Relaxed crystal structures

MgHfPd (P4/nmm), relaxed in r2SCAN:
{"group": "P4/nmm", "origin": 2, "cell": {"a": 3.289, "c": 10.219}, "sites": [["Mg", "2c", 0.25, 0.25, 0.0963], ["Hf", "2c", 0.25, 0.25, 0.4034], ["Pd", "2c", 0.25, 0.25, 0.7578]]}

HfNiAu (I4mm), relaxed in r2SCAN:
{"group": "I4mm", "cell": {"a": 3.367, "c": 8.545}, "sites": [["Hf", "2a", 0, 0, 0], ["Ni", "2a", 0, 0, 0.3507], ["Au", "2a", 0, 0, 0.6782]]}

HfNiAu (Pnma), relaxed in r2SCAN:
{"group": "Pnma", "cell": {"a": 6.5, "b": 3.632, "c": 8.246}, "sites": [["Hf", "4c", 0.0477, 0.25, 0.1878], ["Au", "4c", 0.15, 0.25, 0.5657], ["Ni", "4c", 0.2349, 0.25, 0.8668]]}

HfNiAu (P-6m2), relaxed in r2SCAN:
{"group": "P-6m2", "cell": {"a": 4.334, "c": 3.036}, "sites": [["Hf", "1a", 0, 0, 0], ["Ni", "1d", "1/3", "2/3", 0.5], ["Au", "1f", "2/3", "1/3", 0.5]]}

HfNiAg (I4mm), relaxed in r2SCAN:
{"group": "I4mm", "cell": {"a": 3.329, "c": 8.75}, "sites": [["Hf", "2a", 0, 0, 0], ["Ni", "2a", 0, 0, 0.359], ["Ag", "2a", 0, 0, 0.6867]]}
